Relaxed structures from a DFT study of gaseous In(CF3); name: (trifluoromethyl)indium

They can include metastable forms and fragments. An ion may have rearranged or come apart. Learned potentials proposed many of the starting structures.

The neutral form of In(CF3) (1 C, 3 F and 1 In atoms, singlet), relaxed in ωB97X-D3(BJ):
5
pbc="F F F"
In -1.938 -0.508 0.863
F 0.775 -1.04 -0.603
C 0.122 0.031 -0.055
F 0.043 0.958 -1.06
F 0.998 0.559 0.855

The cation of In(CF3) (1 C, 3 F and 1 In atoms, charge +1, doublet), relaxed in ωB97X-D3(BJ):
5
pbc="F F F"
In -0.365 -1.782 -1.638
F -1.144 0.669 0.546
C 0.056 0.258 0.231
F 0.773 1.175 -0.363
F 0.68 -0.319 1.225

The anion of In(CF3) (1 C, 3 F and 1 In atoms, charge -1, doublet), relaxed in ωB97X-D3(BJ):
5
pbc="F F F"
In -2.006 -0.533 0.928
F 0.826 -1.017 -0.637
C 0.101 0.022 -0.073
F 0.097 0.974 -1.081
F 0.982 0.555 0.863
